Relaxed point defects in Ge8Se7S (P-1)

Each is one defect in a periodic cell, named by the atoms that it adds and removes. Nearby atoms may have rearranged, and its site needn't be the most stable one. Unless it was free, the lattice is the bulk crystal's, which may come from another functional.

Mn in place of one Ge atom (Ge47MnS6Se42, charge +2, atomic moments summing to 4.5 μB), loosely relaxed in r2SCAN+rVV10:
96
Lattice="-0.8652 -5.871 10.9001 -1.4199 9.7023 10.9133 -12.9296 -7.7622 0.0018" pbc="T T T"
Ge -10.868 -5.881 1.303
Ge -7.553 -3.972 1.278
Ge -4.29 -2.014 1.273
Ge -1.036 0.022 1.288
Se -10.481 -6.397 3.802
Se -7.231 -4.458 3.782
Se -4.021 -2.507 3.773
Se -0.781 -0.554 3.793
Ge -0.593 2.791 4.046
Ge -10.32 -3.004 4.089
Ge -7.071 -1.089 4.056
Ge -3.837 0.857 4.051
Ge -12.297 -10.621 6.792
Ge -9.08 -8.651 6.845
Ge -5.817 -6.743 6.778
Ge -11.385 -4.805 6.774
Ge -2.582 -4.806 6.772
Ge -8.2 -2.835 6.801
Ge -1.691 1.087 6.805
Se -5.732 -3.201 7.009
Se -2.535 -1.262 7.015
Se -12.132 -7.222 7.07
Se -8.902 -5.284 7.063
Se -11.246 -1.394 7.112
Se -7.834 0.452 7.133
Se -4.761 2.344 7.143
Se -1.515 4.452 7.108
Mn -5.058 -0.703 7.187
S -9.377 -8.152 9.205
Se -6.117 -6.225 9.247
Se -2.909 -4.265 9.245
S -14.042 -0.378 9.211
Se -12.611 -10.126 9.266
Se -11.679 -4.31 9.289
Se -8.449 -2.387 9.328
Se -10.767 1.494 9.251
Se -1.981 1.521 9.329
Se -7.558 3.457 9.289
Se -4.307 5.374 9.261
Ge -5.416 -3.768 9.481
Ge -2.177 -1.827 9.495
S -5.271 -0.33 9.505
Ge -11.754 -7.726 9.558
Ge -8.634 -5.853 9.552
Ge -10.931 -1.895 9.618
Ge -1.236 3.945 9.612
Ge -7.651 0.029 9.707
Ge -4.484 1.951 9.71
Ge -13.964 -7.869 12.219
Ge -10.705 -5.848 12.238
Ge -7.6 -3.976 12.222
Ge -13.088 -2.044 12.226
Ge -4.283 -2.047 12.217
Ge -9.839 -0.092 12.233
Ge -6.579 1.935 12.278
Ge -3.473 3.793 12.269
Se -10.907 -9.343 12.485
Se -7.662 -7.413 12.459
Se -13.218 -5.436 12.531
Se -4.416 -5.442 12.465
Se -6.78 -1.566 12.543
Se -12.335 0.38 12.518
Se -9.094 2.338 12.532
Se -2.649 6.205 12.523
S -9.969 -3.551 12.599
S -1.169 -3.559 12.566
Se -3.527 0.375 12.559
S -5.839 4.225 12.618
Se -13.67 -8.396 14.711
Se -10.425 -6.448 14.73
Se -7.204 -4.518 14.708
Se -12.758 -2.552 14.717
Se -3.954 -2.589 14.716
Se -9.552 -0.613 14.728
Se -6.316 1.343 14.764
Se -3.077 3.283 14.758
Ge -13.514 -4.968 15.017
Ge -10.266 -3.058 14.964
Ge -7.068 -1.089 15.029
Ge -12.649 0.883 15.017
Ge -3.825 0.859 15.049
Ge -9.414 2.828 15.02
Ge -6.162 4.762 14.986
Ge -2.96 6.734 15.017
Ge -14.606 -6.728 17.748
Ge -11.263 -4.909 17.666
Ge -8.08 -2.964 17.709
Ge -4.856 -1.044 17.669
Se -14.441 -3.362 17.971
Se -11.232 -1.387 17.999
Se -8.01 0.548 18.016
Se -4.74 2.462 17.985
Ge -14.156 -3.956 20.458
Ge -10.924 -1.944 20.486
Ge -7.655 0.002 20.498
Ge -4.356 1.923 20.469

Mn in place of one Ge atom (Ge47MnS6Se42, atomic moments summing to 4.6 μB), relaxed in HSE06:
96
Lattice="-0.8652 -5.871 10.9001 -1.4199 9.7023 10.9133 -12.9296 -7.7622 0.0018" pbc="T T T"
Ge -10.878 -5.841 1.328
Ge -7.556 -3.932 1.299
Ge -4.297 -1.963 1.289
Ge -1.044 0.068 1.315
Se -10.5 -6.345 3.822
Se -7.246 -4.422 3.788
Se -4.03 -2.478 3.775
Se -0.801 -0.512 3.802
Ge -0.603 2.827 4.046
Ge -10.332 -2.963 4.079
Ge -7.088 -1.027 4.055
Ge -3.87 0.918 4.053
Ge -12.26 -10.666 6.801
Ge -5.798 -6.792 6.791
Ge -11.366 -4.85 6.792
Ge -2.564 -4.854 6.772
Ge -8.173 -2.878 6.832
Ge -1.674 1.027 6.829
Ge -9.065 -8.685 6.862
Se -5.706 -3.273 7.002
Se -2.487 -1.337 6.998
Se -12.108 -7.267 7.061
Se -8.879 -5.328 7.05
Se -11.239 -1.438 7.085
Mn -5.016 -0.773 7.146
Se -7.846 0.429 7.147
Se -1.505 4.409 7.096
Se -4.75 2.306 7.152
S -9.354 -8.206 9.219
S -14.03 -0.422 9.22
Se -12.588 -10.179 9.282
Se -6.101 -6.29 9.272
Se -11.668 -4.356 9.301
Se -2.892 -4.317 9.252
Se -8.434 -2.424 9.346
Se -10.754 1.447 9.263
Se -1.968 1.456 9.343
Se -7.539 3.414 9.312
Se -4.295 5.336 9.285
Ge -11.739 -7.776 9.545
Ge -8.623 -5.9 9.537
Ge -5.402 -3.828 9.466
Ge -2.157 -1.875 9.468
S -5.272 -0.366 9.51
Ge -10.928 -1.931 9.584
Ge -1.233 3.888 9.597
Ge -7.646 0.003 9.707
Ge -4.484 1.901 9.708
Ge -13.975 -7.82 12.226
Ge -7.614 -3.924 12.224
Ge -13.093 -2.003 12.239
Ge -4.304 -1.993 12.235
Ge -9.852 -0.045 12.232
Ge -10.718 -5.8 12.254
Ge -6.594 1.975 12.276
Ge -3.473 3.838 12.268
Se -10.914 -9.299 12.48
Se -7.673 -7.367 12.469
Se -13.235 -5.386 12.521
Se -4.428 -5.395 12.48
Se -6.804 -1.513 12.53
Se -12.353 0.432 12.499
Se -9.113 2.389 12.513
Se -2.659 6.257 12.505
S -9.989 -3.502 12.584
S -1.185 -3.51 12.573
Se -3.541 0.429 12.552
S -5.85 4.266 12.6
Se -13.685 -8.357 14.712
Se -10.437 -6.399 14.748
Se -7.24 -4.454 14.71
Se -12.778 -2.505 14.729
Se -3.976 -2.542 14.734
Se -9.581 -0.57 14.726
Se -6.342 1.396 14.762
Se -3.105 3.333 14.763
Ge -10.281 -3.02 14.948
Ge -13.536 -4.921 15.009
Ge -7.094 -1.038 15.019
Ge -12.663 0.928 14.996
Ge -3.851 0.909 15.046
Ge -9.426 2.863 15.004
Ge -6.168 4.786 14.957
Ge -2.966 6.767 14.997
Ge -11.26 -4.945 17.676
Ge -8.071 -2.998 17.731
Ge -4.852 -1.082 17.697
Ge -14.604 -6.765 17.762
Se -14.418 -3.405 17.957
Se -11.194 -1.433 17.994
Se -7.986 0.498 17.992
Se -4.713 2.408 17.96
Ge -14.141 -3.998 20.44
Ge -4.349 1.891 20.446
Ge -10.912 -1.986 20.473
Ge -7.649 -0.026 20.47

Mn in place of one Ge atom (Ge47MnS6Se42, charge -2, atomic moments summing to 4.6 μB), relaxed in HSE06:
96
Lattice="-0.8652 -5.871 10.9001 -1.4199 9.7023 10.9133 -12.9296 -7.7622 0.0018" pbc="T T T"
Ge -4.302 -2.002 1.33
Ge -10.891 -5.808 1.373
Ge -7.51 -3.831 1.404
Ge -1.141 0.056 1.418
Se -10.498 -6.352 3.843
Se -7.204 -4.479 3.836
Se -3.891 -2.683 3.784
Se -0.771 -0.585 3.859
Ge -0.717 2.927 4.046
Ge -10.382 -2.779 4.088
Ge -4.154 0.766 4.428
Ge -6.793 -0.82 4.512
Mn -4.83 -1.065 6.537
Ge -1.615 0.951 6.745
Ge -12.265 -10.644 6.829
Ge -5.819 -6.773 6.823
Ge -11.356 -4.853 6.777
Ge -2.577 -4.828 6.806
Ge -8.131 -2.943 6.772
Ge -9.063 -8.686 6.889
Se -5.686 -3.482 7.007
Se -2.302 -1.458 6.998
Se -7.975 0.521 7.043
Se -4.767 2.47 7.035
Se -12.051 -7.276 7.077
Se -8.886 -5.374 7.067
Se -11.25 -1.397 7.078
Se -1.52 4.44 7.074
S -5.236 -0.412 9.022
S -14.037 -0.398 9.214
Se -1.984 1.444 9.243
Se -12.556 -10.186 9.324
S -9.343 -8.207 9.26
Se -6.106 -6.324 9.324
Se -11.668 -4.339 9.278
Se -2.895 -4.326 9.29
Se -8.401 -2.421 9.286
Se -10.779 1.477 9.269
Se -7.538 3.423 9.303
Se -4.301 5.377 9.269
Ge -5.405 -3.845 9.49
Ge -2.144 -1.881 9.487
Ge -7.529 -0.014 9.542
Ge -4.518 1.807 9.524
Ge -11.727 -7.778 9.583
Ge -8.619 -5.902 9.565
Ge -10.891 -1.918 9.565
Ge -1.249 3.874 9.559
Ge -14.023 -7.769 12.169
Ge -7.603 -3.953 12.245
Ge -13.051 -2.031 12.22
Ge -9.84 -0.061 12.234
Ge -6.593 1.919 12.239
Ge -10.769 -5.818 12.306
Ge -4.265 -1.998 12.275
Ge -3.456 3.782 12.261
Se -13.312 -5.328 12.419
Se -3.587 0.489 12.415
Se -10.898 -9.258 12.518
S -9.984 -3.506 12.546
Se -6.784 -1.525 12.474
Se -12.342 0.418 12.502
Se -9.111 2.372 12.513
Se -2.601 6.229 12.458
S -1.214 -3.518 12.605
S -5.86 4.212 12.573
Se -4.505 -5.495 12.744
Se -7.565 -7.342 12.783
Se -13.739 -8.29 14.662
Se -12.751 -2.539 14.703
Se -3.998 -2.357 14.714
Se -9.557 -0.602 14.712
Se -6.331 1.355 14.72
Se -3.105 3.33 14.72
Se -10.646 -6.239 14.755
Se -7.316 -4.296 14.79
Ge -13.481 -4.987 14.933
Ge -10.266 -3.064 14.907
Ge -3.828 0.854 14.938
Ge -6.112 4.627 14.94
Ge -7.063 -1.067 14.963
Ge -12.634 0.907 15.002
Ge -9.423 2.835 15.005
Ge -2.835 6.618 14.955
Ge -11.333 -4.863 17.653
Ge -8.123 -2.906 17.69
Ge -4.875 -0.978 17.657
Ge -14.611 -6.745 17.751
Se -14.435 -3.375 17.982
Se -11.193 -1.428 18.031
Se -7.988 0.5 18.011
Se -4.734 2.445 17.977
Ge -14.158 -3.974 20.462
Ge -10.903 -1.968 20.509
Ge -7.656 -0.011 20.489
Ge -4.359 1.92 20.461

Mn in place of one Ge atom (Ge47MnS6Se42, charge +1, atomic moments summing to 3.9 μB), relaxed in HSE06:
96
Lattice="-0.8652 -5.871 10.9001 -1.4199 9.7023 10.9133 -12.9296 -7.7622 0.0018" pbc="T T T"
Ge -10.873 -5.858 1.319
Ge -7.561 -3.946 1.293
Ge -4.296 -1.982 1.283
Ge -1.044 0.049 1.305
Se -10.497 -6.372 3.809
Se -7.241 -4.438 3.781
Se -4.025 -2.498 3.768
Se -0.789 -0.534 3.792
Ge -0.599 2.812 4.048
Ge -10.326 -2.982 4.087
Ge -7.084 -1.046 4.057
Ge -3.859 0.897 4.054
Ge -12.271 -10.646 6.805
Ge -5.81 -6.778 6.79
Ge -11.372 -4.832 6.784
Ge -2.569 -4.834 6.768
Ge -8.168 -2.866 6.818
Ge -1.679 1.041 6.818
Ge -9.074 -8.667 6.858
Se -5.707 -3.249 7.017
Se -2.506 -1.311 7.015
Se -12.117 -7.242 7.073
Se -8.893 -5.305 7.064
Se -11.239 -1.415 7.1
Mn -5.038 -0.744 7.134
Se -7.84 0.451 7.142
Se -1.515 4.429 7.11
Se -4.76 2.334 7.154
S -9.368 -8.183 9.212
Se -2.897 -4.298 9.24
S -14.037 -0.396 9.206
Se -12.586 -10.156 9.279
Se -6.107 -6.274 9.266
Se -11.673 -4.332 9.29
Se -8.438 -2.403 9.332
Se -10.763 1.468 9.251
Se -1.979 1.483 9.332
Se -7.547 3.434 9.292
Se -4.302 5.36 9.269
Ge -8.624 -5.888 9.545
Ge -5.405 -3.82 9.475
Ge -2.153 -1.86 9.474
S -5.273 -0.344 9.494
Ge -11.745 -7.754 9.554
Ge -10.923 -1.915 9.596
Ge -1.232 3.906 9.607
Ge -7.644 0.019 9.706
Ge -4.488 1.922 9.711
Ge -13.974 -7.835 12.224
Ge -10.713 -5.818 12.245
Ge -7.61 -3.94 12.219
Ge -13.093 -2.015 12.232
Ge -4.298 -2.013 12.223
Ge -9.847 -0.057 12.226
Ge -6.594 1.963 12.276
Ge -3.474 3.815 12.264
Se -10.914 -9.32 12.489
Se -7.667 -7.388 12.475
Se -13.223 -5.408 12.532
Se -4.425 -5.417 12.483
Se -6.793 -1.537 12.545
Se -12.343 0.412 12.516
Se -9.109 2.369 12.529
Se -2.657 6.23 12.514
S -9.982 -3.524 12.593
S -1.175 -3.537 12.578
Se -3.535 0.404 12.566
S -5.844 4.248 12.612
Se -13.674 -8.377 14.707
Se -10.432 -6.424 14.735
Se -7.224 -4.481 14.698
Se -3.965 -2.564 14.72
Se -12.766 -2.528 14.715
Se -9.566 -0.591 14.716
Se -6.329 1.366 14.754
Se -3.092 3.31 14.754
Ge -13.527 -4.936 15.015
Ge -10.272 -3.034 14.953
Ge -7.087 -1.062 15.025
Ge -12.66 0.906 15.014
Ge -9.427 2.855 15.018
Ge -6.169 4.773 14.971
Ge -2.964 6.75 15.005
Ge -3.841 0.888 15.052
Ge -11.256 -4.929 17.667
Ge -8.074 -2.976 17.713
Ge -4.855 -1.061 17.686
Ge -14.601 -6.755 17.753
Se -14.429 -3.382 17.966
Se -11.207 -1.407 18.003
Se -8.004 0.516 18.006
Se -4.728 2.436 17.975
Ge -14.147 -3.979 20.446
Ge -10.917 -1.973 20.479
Ge -7.653 -0.012 20.481
Ge -4.352 1.908 20.455

Mn in place of one Ge atom (Ge47MnS6Se42, charge -1, atomic moments summing to 4.2 μB), relaxed in HSE06:
96
Lattice="-0.8652 -5.871 10.9001 -1.4199 9.7023 10.9133 -12.9296 -7.7622 0.0018" pbc="T T T"
Ge -10.873 -5.839 1.315
Ge -7.561 -3.927 1.285
Ge -4.303 -1.96 1.287
Ge -1.047 0.062 1.306
Se -10.503 -6.345 3.815
Se -7.246 -4.415 3.788
Se -4.031 -2.475 3.777
Se -0.797 -0.512 3.801
Ge -0.605 2.825 4.041
Ge -10.321 -2.971 4.087
Ge -7.087 -1.023 4.073
Ge -3.877 0.92 4.069
Ge -12.256 -10.664 6.8
Ge -9.066 -8.688 6.839
Ge -5.809 -6.792 6.785
Ge -11.368 -4.846 6.786
Ge -2.562 -4.849 6.764
Ge -8.169 -2.885 6.807
Ge -1.674 1.027 6.816
Se -8.884 -5.335 7.045
Se -5.704 -3.292 7.003
Se -2.497 -1.337 7.004
Se -12.11 -7.264 7.061
Se -11.23 -1.442 7.095
Mn -5.024 -0.808 7.134
Se -7.839 0.418 7.148
Se -4.75 2.329 7.147
Se -1.508 4.412 7.095
S -9.36 -8.2 9.209
Se -2.893 -4.32 9.248
S -14.03 -0.413 9.219
Se -12.581 -10.174 9.284
Se -6.105 -6.296 9.272
Se -11.664 -4.358 9.302
Se -8.426 -2.43 9.342
Se -10.751 1.444 9.263
Se -1.975 1.462 9.338
Se -7.535 3.414 9.306
Se -4.294 5.343 9.29
Ge -8.629 -5.898 9.537
Ge -5.406 -3.837 9.481
Ge -2.152 -1.877 9.474
S -5.273 -0.355 9.481
Ge -11.736 -7.764 9.554
Ge -10.916 -1.934 9.602
Ge -1.231 3.89 9.597
Ge -7.651 -0.002 9.713
Ge -4.488 1.916 9.711
Ge -13.973 -7.82 12.224
Ge -10.713 -5.803 12.244
Ge -7.624 -3.92 12.218
Ge -13.089 -2.007 12.238
Ge -4.314 -1.992 12.218
Ge -9.846 -0.051 12.231
Ge -6.592 1.974 12.278
Ge -3.477 3.83 12.259
Se -10.918 -9.293 12.475
Se -7.677 -7.361 12.477
Se -13.228 -5.387 12.524
Se -4.433 -5.394 12.482
Se -6.811 -1.511 12.539
Se -12.35 0.431 12.499
Se -9.114 2.388 12.516
Se -2.657 6.255 12.501
S -9.998 -3.498 12.587
S -1.181 -3.514 12.564
Se -3.542 0.428 12.558
S -5.849 4.263 12.607
Se -13.677 -8.359 14.714
Se -7.242 -4.445 14.717
Se -12.775 -2.509 14.734
Se -3.978 -2.54 14.719
Se -9.577 -0.574 14.74
Se -10.437 -6.404 14.751
Se -6.342 1.398 14.765
Se -3.101 3.332 14.76
Ge -13.534 -4.925 15.019
Ge -10.274 -3.026 14.96
Ge -7.094 -1.044 15.039
Ge -12.659 0.925 15.004
Ge -9.427 2.87 15.006
Ge -6.172 4.79 14.977
Ge -2.965 6.766 14.995
Ge -3.849 0.908 15.054
Ge -11.251 -4.949 17.667
Ge -8.073 -3 17.712
Ge -4.86 -1.065 17.7
Ge -14.593 -6.765 17.756
Se -14.418 -3.405 17.958
Se -11.191 -1.436 18.001
Se -7.988 0.49 17.989
Se -4.719 2.417 17.966
Ge -14.137 -3.992 20.448
Ge -10.907 -1.989 20.483
Ge -7.655 -0.023 20.478
Ge -4.347 1.901 20.455

Mn in place of one Ge atom (Ge47MnS6Se42, charge -3), relaxed in HSE06:
96
Lattice="-0.8652 -5.871 10.9001 -1.4199 9.7023 10.9133 -12.9296 -7.7622 0.0018" pbc="T T T"
Ge -4.368 -1.789 0.997
Ge -7.563 -3.806 1.192
Ge -10.934 -5.773 1.323
Ge -1.181 0.125 1.254
Se -4.086 -2.425 3.551
Se -7.257 -4.365 3.7
Se -10.52 -6.328 3.793
Se -0.822 -0.489 3.76
Ge -8.008 -6.766 4.041
Ge -1.629 -2.886 4.018
Ge -0.737 2.937 4.027
Ge -10.361 -2.806 4.061
Ge -4.201 0.492 5.033
Ge -6.493 -0.961 5.065
Ge -5.806 -6.761 6.697
Ge -11.299 -4.871 6.734
Ge -2.569 -4.831 6.716
Ge -12.29 -10.644 6.758
Ge -9.099 -8.63 6.828
Ge -1.685 0.996 6.783
Ge -8.142 -2.908 6.854
Se -12.09 -7.293 7.03
Se -2.72 -1.264 7.036
Se -8.839 -5.363 7.093
Se -5.662 -3.051 7.083
Se -11.225 -1.467 7.062
Mn -5.16 -0.541 7.055
Se -1.488 4.403 7.067
Se -7.774 0.417 7.217
Se -4.787 2.255 7.196
Se -12.646 -10.147 9.231
S -9.359 -8.275 9.204
Se -6.037 -6.278 9.179
Se -2.867 -4.31 9.208
S -14.025 -0.423 9.175
Se -10.732 1.436 9.189
Se -7.563 3.449 9.228
Se -4.309 5.334 9.193
Se -11.658 -4.362 9.259
Se -1.957 1.46 9.324
Se -8.43 -2.462 9.382
S -5.233 -0.436 9.381
Ge -11.746 -7.771 9.52
Ge -5.353 -3.814 9.53
Ge -2.222 -1.848 9.463
Ge -10.905 -1.946 9.58
Ge -1.217 3.885 9.58
Ge -8.54 -6.032 9.708
Ge -4.479 1.772 9.837
Ge -7.544 -0.097 9.85
Ge -14.003 -7.75 12.167
Ge -13.081 -2.015 12.237
Ge -9.832 -0.074 12.232
Se -7.694 -7.292 12.311
Ge -4.245 -2.046 12.319
Ge -6.592 1.96 12.269
Ge -3.452 3.812 12.28
Se -10.943 -9.234 12.449
Ge -10.709 -5.846 12.378
Se -13.264 -5.319 12.447
Se -4.482 -5.344 12.443
Ge -7.505 -4.112 12.45
Se -6.765 -1.607 12.502
Se -12.333 0.427 12.472
Se -3.577 0.483 12.452
Se -9.11 2.367 12.475
Se -2.636 6.254 12.463
S -9.918 -3.564 12.601
S -1.238 -3.466 12.557
S -5.851 4.239 12.558
Se -13.726 -8.279 14.651
Se -12.747 -2.531 14.706
Se -9.544 -0.616 14.709
Se -6.329 1.355 14.729
Se -3.101 3.324 14.739
Se -10.552 -6.303 14.806
Se -4.01 -2.384 14.756
Ge -13.493 -4.969 14.943
Se -7.264 -4.403 14.936
Ge -10.24 -3.084 14.933
Ge -6.19 4.867 14.895
Ge -7.051 -1.106 14.969
Ge -12.702 0.94 14.956
Ge -3.827 0.854 14.965
Ge -11.198 -5.013 17.574
Ge -8.08 -3.02 17.63
Ge -4.824 -1.145 17.588
Ge -14.588 -6.765 17.719
Se -14.422 -3.385 17.934
Se -8.016 0.55 17.943
Se -4.719 2.429 17.917
Se -11.232 -1.391 17.959
Ge -14.116 -4.011 20.418
Ge -10.923 -1.988 20.435
Ge -7.654 -0.001 20.417
Ge -4.364 1.88 20.41

Mn in place of one Ge atom (Ge47MnS6Se42, charge +3, atomic moments summing to 3.9 μB), loosely relaxed in HSE06:
96
Lattice="-0.8652 -5.871 10.9001 -1.4199 9.7023 10.9133 -12.9296 -7.7622 0.0018" pbc="T T T"
Ge -10.864 -5.872 1.29
Ge -7.573 -3.941 1.255
Ge -4.305 -1.994 1.254
Ge -1.044 0.033 1.285
Se -7.229 -4.468 3.74
Se -10.486 -6.39 3.78
Se -4.026 -2.51 3.751
Se -0.791 -0.543 3.777
Ge -3.833 0.872 4.026
Ge -0.606 2.795 4.028
Ge -10.338 -2.999 4.115
Ge -1.557 -2.952 4.118
Ge -7.083 -1.083 4.07
Ge -2.568 -4.825 6.747
Ge -12.271 -10.642 6.783
Ge -5.811 -6.764 6.771
Ge -11.381 -4.799 6.813
Ge -8.2 -2.838 6.829
Ge -1.676 1.084 6.817
Ge -9.069 -8.669 6.856
Se -5.728 -3.211 6.988
Se -2.521 -1.271 6.986
Se -12.121 -7.204 7.065
Se -8.911 -5.276 7.067
Se -11.244 -1.397 7.132
Mn -5.071 -0.678 7.116
Se -1.504 4.443 7.137
Se -7.848 0.465 7.157
Se -4.757 2.349 7.176
S -9.38 -8.152 9.202
Se -6.126 -6.245 9.235
Se -2.906 -4.269 9.207
S -14.045 -0.374 9.21
Se -12.592 -10.128 9.251
Se -11.679 -4.321 9.3
Se -8.439 -2.386 9.337
Se -10.768 1.484 9.26
Se -1.982 1.495 9.33
Se -7.542 3.435 9.295
Se -4.3 5.375 9.26
Ge -5.415 -3.789 9.458
Ge -2.165 -1.835 9.453
S -5.271 -0.338 9.496
Ge -11.751 -7.73 9.554
Ge -8.636 -5.863 9.559
Ge -10.916 -1.903 9.631
Ge -1.238 3.911 9.644
Ge -7.632 0.031 9.724
Ge -4.489 1.921 9.738
Ge -13.975 -7.851 12.204
Ge -7.602 -3.964 12.225
Ge -13.098 -2.025 12.227
Ge -4.303 -2.015 12.183
Ge -9.849 -0.078 12.226
Ge -10.711 -5.842 12.251
Ge -6.582 1.94 12.277
Ge -3.467 3.805 12.27
Se -10.913 -9.343 12.517
Se -7.667 -7.402 12.473
Se -13.22 -5.434 12.54
Se -4.423 -5.432 12.457
Se -12.339 0.386 12.534
Se -9.093 2.342 12.532
Se -2.65 6.213 12.542
S -9.967 -3.554 12.624
S -1.158 -3.557 12.577
Se -6.791 -1.556 12.554
Se -3.532 0.39 12.561
S -5.834 4.222 12.623
Se -13.678 -8.409 14.705
Se -10.433 -6.454 14.741
Se -7.202 -4.517 14.705
Se -12.749 -2.559 14.708
Se -3.948 -2.592 14.692
Se -9.556 -0.613 14.721
Se -6.322 1.353 14.76
Se -3.077 3.285 14.755
Ge -13.519 -4.961 15.022
Ge -10.265 -3.049 14.97
Ge -7.08 -1.072 15.034
Ge -12.663 0.901 15.025
Ge -9.424 2.838 15.006
Ge -6.168 4.768 14.968
Ge -3.836 0.87 15.051
Ge -11.265 -4.909 17.679
Ge -8.07 -2.968 17.717
Ge -4.842 -1.054 17.681
Ge -14.603 -6.742 17.759
Se -14.431 -3.367 17.975
Se -11.215 -1.399 18.018
Se -8.002 0.536 18.028
Se -4.739 2.454 17.982
Ge -14.152 -3.961 20.457
Ge -10.907 -1.965 20.497
Ge -7.647 -0.018 20.501
Ge -4.353 1.922 20.463
